Relaxed point defects in Cd3O10Mg7 (P4/mmm)

Each is one defect in a periodic cell, named by the atoms that it adds and removes. Nearby atoms may have rearranged, and its site needn't be the most stable one. Unless it was free, the lattice is the bulk crystal's, which may come from another functional.

Cd in place of one O atom (Cd25Mg56O79, charge +2), loosely relaxed in r2SCAN:
160
Lattice="6.2311 6.2311 0 -6.2311 6.2311 0 0 0 21.9707" pbc="T T T"
Cd 0.137 3.044 -0.002
Cd -3.085 3.093 0.141
O 1.643 4.657 0.14
Cd 0.013 6.236 0.098
Cd -0.004 9.348 0.054
O -1.455 4.588 0.23
Cd 3.155 6.259 0.177
Cd -3.788 7.758 0.941
O 6.14 6.196 2.356
Cd 4.583 4.609 2.52
O -0.032 9.358 2.486
Cd 1.518 10.934 2.525
Cd 1.516 4.626 2.553
Cd -1.643 4.737 2.563
O -0.019 6.233 2.63
Cd 1.527 7.788 2.591
Cd 4.614 7.797 2.565
O 3.082 6.21 2.664
O -3.235 6.341 2.706
Cd -1.541 7.789 2.705
O -3.23 9.22 2.725
O 3.062 9.363 2.687
O -0.105 3.157 2.793
Cd 1.226 1.512 3.144
O -1.627 4.708 4.917
O 1.515 4.676 4.911
O 4.645 4.651 4.89
Mg -0.012 6.241 4.909
Mg 3.071 6.219 4.88
O 4.69 7.749 4.899
O -1.55 7.801 4.947
O 1.523 7.806 4.896
Mg -0.024 9.35 4.932
Mg 3.055 9.36 4.878
O 1.471 10.928 4.89
Mg 3.09 3.123 4.951
Mg -0.129 3.232 4.956
Mg 6.11 6.129 5.033
Mg -3.135 6.224 4.964
O -4.611 7.763 5.133
O -0.05 3.133 6.945
O -0.019 6.234 6.928
O 3.09 6.233 6.91
Mg 1.535 7.789 6.947
O 3.082 9.345 6.906
O -0.02 9.354 6.938
Mg 1.522 1.563 7.043
O 3.106 3.138 6.959
Mg -1.603 4.691 6.972
Mg 1.531 4.683 6.957
Mg 4.623 4.656 6.98
O -3.128 6.208 6.966
O 6.183 6.209 6.981
Mg -1.573 7.79 6.973
Mg 4.633 7.791 6.954
Mg 1.531 10.898 6.968
O 1.534 1.561 8.992
Mg -0.036 3.128 8.977
Mg 3.1 3.127 8.984
O -1.58 4.67 8.967
O 1.537 4.681 8.959
O 4.648 4.675 8.975
Mg -3.131 6.222 8.985
Mg -0.015 6.235 8.967
Mg 3.092 6.237 8.964
Mg 6.195 6.22 8.991
O -1.572 7.791 8.966
O 1.543 7.79 8.953
O 4.643 7.792 8.958
Mg -0.016 9.347 8.974
Mg 3.09 9.343 8.964
O 1.539 10.896 8.968
Mg 1.544 1.559 10.99
O -0.015 3.118 10.982
O 3.106 3.121 10.986
Mg -1.574 4.672 10.981
Mg 1.549 4.681 10.979
Mg 4.658 4.676 10.989
O -3.126 6.229 10.985
O -0.008 6.235 10.977
O 3.103 6.236 10.981
O 6.215 6.23 10.991
Mg -1.567 7.793 10.982
Mg 1.55 7.792 10.978
Mg 4.653 7.79 10.981
O -0.009 9.348 10.985
O 3.102 9.344 10.98
Mg 1.546 10.899 10.986
Mg -0.003 3.115 12.98
Mg 3.117 3.123 12.989
O -1.565 4.67 12.995
O 1.564 4.68 12.995
O 4.672 4.68 13.009
Mg -3.117 6.228 12.988
Mg 0.004 6.236 12.977
Mg 3.115 6.24 12.995
Mg 6.226 6.233 12.995
O -4.672 7.788 12.998
O -1.559 7.795 12.997
O 1.563 7.794 13.002
O 4.665 7.788 13.005
Mg 0.004 9.349 12.993
Mg 3.112 9.341 12.993
O 1.557 10.901 13.007
O 0.007 0.008 15.029
Mg -1.554 1.556 15.007
O -3.106 3.106 15.049
O 0.007 3.114 14.993
O 3.124 3.126 15.024
Mg -1.552 4.663 14.98
Mg 1.572 4.684 14.985
O -3.104 6.227 15.021
O 0.017 6.235 14.987
Mg -4.664 7.785 14.983
Mg -1.543 7.797 14.984
Mg 1.574 7.797 15.004
O 0.016 9.344 15.033
Mg -1.541 10.918 15.003
Mg 1.563 10.897 15.005
O 3.121 6.243 15.05
Mg 0.029 6.249 16.942
O 1.554 1.583 17.011
Mg 0.02 3.097 16.955
O -4.657 4.673 17.037
O -1.482 4.675 17.011
O 1.51 4.677 17.033
Mg -6.215 6.244 17.037
Mg -3.097 6.215 17.011
O -1.514 7.76 17.01
Mg 0.034 9.342 17.049
Mg -3.088 9.368 17.014
O -1.533 10.918 17.026
O -1.511 1.589 17.079
Mg 3.134 6.263 17.075
O 1.546 7.763 17.082
Mg 3.118 9.315 17.073
O -3.068 6.211 19.107
O -3.082 9.367 19.105
Cd -1.457 4.594 19.219
O 3.128 6.224 19.224
O -3.079 3.13 19.259
Cd 1.537 4.735 19.288
O -6.161 6.265 19.318
Cd -4.634 7.793 19.25
Cd -1.49 7.782 19.267
O 0.004 9.34 19.266
Cd 1.558 10.863 19.334
Cd -1.484 10.971 19.292
Cd -1.544 1.558 19.461
Cd 1.578 7.783 19.479
O 0.094 3.099 19.622
O -0.037 6.209 19.706
Cd 3.214 3.375 21.292
Cd -2.875 5.94 21.283
O -1.517 1.559 21.905
O -4.594 4.698 21.888
Cd -6.097 6.309 21.936
O -1.728 7.807 21.891
O 1.56 7.806 21.939
O -1.455 10.978 21.884

Cd in place of one O atom (Cd25Mg56O79, charge +4), loosely relaxed in r2SCAN:
160
Lattice="6.2311 6.2311 0 -6.2311 6.2311 0 0 0 21.9707" pbc="T T T"
O -1.545 1.57 0.068
Cd -0.01 6.231 0.117
O -1.545 10.892 0.068
O 1.561 4.624 0.232
O -1.626 4.658 0.235
O -1.626 7.804 0.235
O 1.561 7.838 0.231
Cd 1.668 1.796 1.933
Cd 1.668 10.666 1.933
O -6.037 6.231 2.225
Cd -1.518 1.556 2.463
Cd -1.518 10.906 2.463
Cd -1.555 4.657 2.556
Cd 1.572 4.687 2.578
Cd -1.555 7.805 2.556
Cd 1.572 7.775 2.578
O 0.044 3.04 2.822
O -0.015 6.231 2.782
O 3.195 6.231 2.82
O -3.106 9.342 2.85
O 0.044 9.422 2.822
O -3.106 3.12 2.85
O -3.22 6.231 2.893
Mg -4.898 6.232 3.743
Mg -0.024 3.124 4.875
Mg 3.082 3.113 4.856
Mg 0.054 6.231 4.883
Mg 3.017 6.231 4.884
Mg -0.025 9.338 4.875
Mg 3.081 9.349 4.856
O 1.446 1.46 5.038
O 4.576 4.592 5.023
O -1.54 4.667 4.985
O 1.542 4.666 4.975
Mg -2.794 6.231 5.003
O -1.54 7.794 4.985
O 1.543 7.797 4.975
O 4.576 7.871 5.023
O 1.445 11.003 5.038
Cd 5.871 6.231 5.492
Mg -1.792 1.798 7.03
O -0.031 3.058 6.962
O 3.064 3.079 6.971
Mg -4.521 4.541 6.995
Mg -1.506 4.69 6.996
Mg 1.496 4.678 6.974
O -3.127 6.231 6.977
O 0.006 6.231 6.97
O 3.201 6.231 6.952
Mg -1.506 7.772 6.997
Mg 1.495 7.784 6.974
Mg -4.521 7.92 6.996
O -0.03 9.404 6.962
O 3.065 9.383 6.97
Mg -1.793 10.664 7.03
O 1.482 1.49 8.954
Mg -0.019 3.098 9.009
Mg 3.072 3.092 9.043
O -1.585 4.653 8.986
O 1.559 4.653 8.973
O 4.707 4.723 8.961
Mg -3.124 6.231 9.011
Mg -0.002 6.231 9.015
Mg 3.111 6.231 9.001
O 4.707 7.739 8.961
O -1.585 7.809 8.986
O 1.559 7.809 8.973
Mg -0.019 9.363 9.009
Mg 3.072 9.37 9.043
O 1.482 10.971 8.953
Mg 6.204 6.231 9.186
O -0.016 3.099 11.004
O 3.092 3.11 11.005
Mg -1.57 4.673 11.029
Mg 1.539 4.675 11.025
O -3.147 6.231 11.005
O -0.013 6.231 10.998
O 3.109 6.231 11
Mg -1.57 7.788 11.029
Mg 1.539 7.787 11.025
O -0.016 9.363 11.004
O 3.092 9.351 11.005
Mg 1.535 1.553 11.059
Mg 4.646 4.669 11.055
O 6.209 6.231 11.09
Mg 4.646 7.793 11.055
Mg 1.535 10.909 11.059
O 1.543 1.562 13.05
Mg -0.019 3.116 13.045
Mg 3.093 3.116 13.049
O -1.578 4.67 13.026
O 1.542 4.67 13.025
O 4.646 4.667 13.047
Mg -3.133 6.231 13.046
Mg -0.016 6.231 13.026
Mg 3.093 6.231 13.041
O -1.578 7.792 13.026
O 1.542 7.791 13.025
O 4.646 7.795 13.047
Mg -0.019 9.345 13.045
Mg 3.093 9.346 13.049
O 1.543 10.9 13.05
Mg 6.206 6.231 13.082
Mg -1.58 4.669 15.031
Mg 1.54 4.672 15.034
O -0.014 6.231 15.028
Mg -1.58 7.793 15.031
Mg 1.54 7.79 15.034
Mg 1.538 1.562 15.051
O -0.02 3.123 15.073
O 3.095 3.121 15.082
Mg 4.648 4.672 15.051
O -3.129 6.231 15.07
O 3.087 6.231 15.066
O 6.206 6.231 15.087
Mg 4.648 7.791 15.051
O -0.02 9.339 15.073
O 3.095 9.342 15.082
Mg 1.538 10.9 15.051
Mg -0.015 6.231 16.983
O 1.541 1.572 17.07
Mg -0.021 3.12 17.079
Mg 3.098 3.126 17.091
O -1.543 4.696 17.071
O 1.52 4.71 17.096
O 4.64 4.675 17.086
Mg -3.131 6.231 17.072
Mg 3.094 6.231 17.065
Mg 6.203 6.231 17.088
O -1.543 7.766 17.072
O 1.52 7.753 17.096
O 4.64 7.787 17.086
Mg -0.021 9.342 17.079
Mg 3.098 9.337 17.091
O 1.542 10.891 17.07
Cd 1.54 1.56 19.319
O 3.11 3.128 19.298
Cd -1.556 4.691 19.319
O -3.112 6.231 19.282
O 6.211 6.231 19.293
Cd -1.556 7.771 19.319
O 3.11 9.333 19.298
Cd 1.54 10.901 19.32
O -0.023 3.135 19.353
Cd 1.527 4.702 19.367
Cd 4.664 4.687 19.358
Cd 1.527 7.76 19.367
Cd 4.664 7.775 19.358
O -0.023 9.327 19.353
O 3.093 6.231 19.504
O -0.029 6.231 19.768
Cd 3.143 3.164 21.65
Cd -3.058 6.231 21.644
O 1.574 1.577 21.715
Cd -0.041 3.178 21.732
Cd -0.041 9.285 21.732
Cd 3.144 9.298 21.65
O 1.574 10.885 21.715
Cd 6.217 6.231 21.774
Cd 3.089 6.231 21.935

Cd in place of one O atom (Cd25Mg56O79, charge +3, atomic moments summing to 0.6 μB), loosely relaxed in r2SCAN:
160
Lattice="6.2311 6.2311 0 -6.2311 6.2311 0 0 0 21.9707" pbc="T T T"
O -1.544 1.57 0.038
Cd 3.1 6.231 0.029
O -1.544 10.892 0.038
Cd -0.012 6.231 0.115
O 1.558 4.632 0.2
O -1.627 4.664 0.224
O -1.627 7.798 0.224
O 1.558 7.831 0.199
Cd 1.679 1.768 1.97
Cd 1.679 10.695 1.969
O -6.056 6.231 2.205
Cd -1.508 1.544 2.513
Cd -1.508 10.919 2.513
Cd -1.564 4.666 2.569
Cd 1.566 4.682 2.582
Cd -1.565 7.796 2.569
Cd 1.566 7.78 2.582
O -0.024 6.231 2.741
O 0.047 3.049 2.789
O -3.091 3.107 2.819
O 3.173 6.231 2.756
O -3.091 9.355 2.82
O 0.047 9.414 2.789
O -3.285 6.231 2.894
Mg -5.009 6.231 3.8
Mg 3.08 3.106 4.85
Mg 3.08 9.356 4.85
Mg -0.012 3.1 4.872
Mg 0.057 6.231 4.877
Mg 3.079 6.231 4.881
Mg -0.012 9.362 4.871
O 4.605 4.632 4.995
O -4.712 4.721 4.993
O -1.534 4.673 4.962
O 1.548 4.67 4.952
Mg -2.832 6.231 4.985
O -4.712 7.742 4.993
O -1.534 7.789 4.962
O 1.548 7.792 4.953
O 4.605 7.83 4.995
Cd 5.948 6.231 5.822
Mg -1.782 1.789 7.022
O -0.027 3.094 6.954
O 3.071 3.079 6.964
Mg -4.535 4.554 6.988
Mg -1.505 4.694 6.983
Mg 1.503 4.692 6.963
O -3.102 6.231 6.971
O 0 6.231 6.961
O 3.128 6.231 6.956
Mg -1.505 7.768 6.983
Mg 1.502 7.77 6.963
Mg -4.535 7.908 6.988
O -0.026 9.368 6.954
O 3.071 9.383 6.964
Mg -1.782 10.673 7.022
O 1.505 1.517 8.965
Mg -0.019 3.107 9.001
Mg 3.073 3.094 9.037
O -1.581 4.66 8.985
O 1.548 4.657 8.976
O 4.675 4.695 8.97
Mg -3.122 6.231 9.005
Mg -0.007 6.231 9.008
Mg 3.096 6.231 8.996
O -1.582 7.801 8.985
O 1.548 7.805 8.976
O 4.675 7.766 8.97
Mg -0.019 9.354 9.001
Mg 3.074 9.367 9.037
O 1.505 10.944 8.965
Mg 6.2 6.231 9.104
Mg 1.532 1.553 11.04
O -0.02 3.103 11.007
O 3.091 3.111 11.011
Mg -1.574 4.673 11.023
Mg 1.536 4.673 11.02
Mg 4.646 4.67 11.036
O -3.144 6.231 11.009
O -0.016 6.231 11.003
O 3.101 6.231 11.004
Mg -1.574 7.789 11.023
Mg 1.536 7.789 11.021
Mg 4.646 7.791 11.036
O -0.02 9.358 11.007
O 3.09 9.351 11.011
Mg 1.532 10.909 11.04
O 6.206 6.231 11.05
O 1.538 1.559 13.044
Mg -0.021 3.115 13.042
Mg 3.093 3.116 13.044
O -1.579 4.67 13.029
O 1.54 4.67 13.029
O 4.649 4.671 13.042
Mg -3.135 6.231 13.043
Mg -0.017 6.231 13.027
Mg 3.092 6.231 13.04
O -1.579 7.792 13.03
O 1.54 7.792 13.029
O 4.649 7.791 13.042
Mg -0.021 9.347 13.042
Mg 3.093 9.346 13.044
O 1.538 10.903 13.044
Mg 6.205 6.231 13.062
Mg 1.536 1.561 15.048
Mg -1.581 4.669 15.034
Mg 1.54 4.672 15.038
Mg 4.649 4.673 15.049
O -0.015 6.231 15.036
Mg -1.581 7.793 15.035
Mg 1.54 7.791 15.038
Mg 4.649 7.79 15.049
Mg 1.536 10.901 15.048
O -0.021 3.122 15.076
O 3.095 3.121 15.082
O -3.131 6.231 15.074
O 3.088 6.231 15.072
O 6.205 6.231 15.084
O -0.021 9.34 15.076
O 3.095 9.341 15.082
Mg -0.014 6.231 17
O 1.542 1.573 17.069
Mg -0.021 3.121 17.088
Mg 3.098 3.128 17.097
O -1.545 4.695 17.075
O 1.521 4.708 17.102
O 4.638 4.675 17.087
Mg -3.13 6.231 17.08
Mg 3.093 6.231 17.078
Mg 6.2 6.231 17.094
O -1.545 7.768 17.075
O 1.521 7.754 17.102
O 4.638 7.787 17.087
Mg -0.021 9.342 17.088
Mg 3.098 9.335 17.097
O 1.542 10.889 17.069
Cd 1.537 1.562 19.328
O -0.022 3.134 19.348
O 3.109 3.126 19.299
Cd -1.558 4.686 19.334
O -3.115 6.231 19.274
O 6.214 6.231 19.274
Cd -1.558 7.776 19.334
O -0.022 9.328 19.348
O 3.109 9.336 19.299
Cd 1.537 10.899 19.328
Cd 1.53 4.7 19.392
Cd 4.662 4.688 19.379
Cd 1.53 7.762 19.392
Cd 4.663 7.774 19.379
O 3.092 6.231 19.504
O -0.034 6.231 19.743
Cd -3.066 6.231 21.647
O 1.575 1.576 21.723
Cd 3.14 3.162 21.679
O -4.656 4.655 21.723
Cd 3.14 9.301 21.679
Cd -0.04 3.169 21.775
Cd 6.217 6.231 21.788
Cd -0.04 9.293 21.775
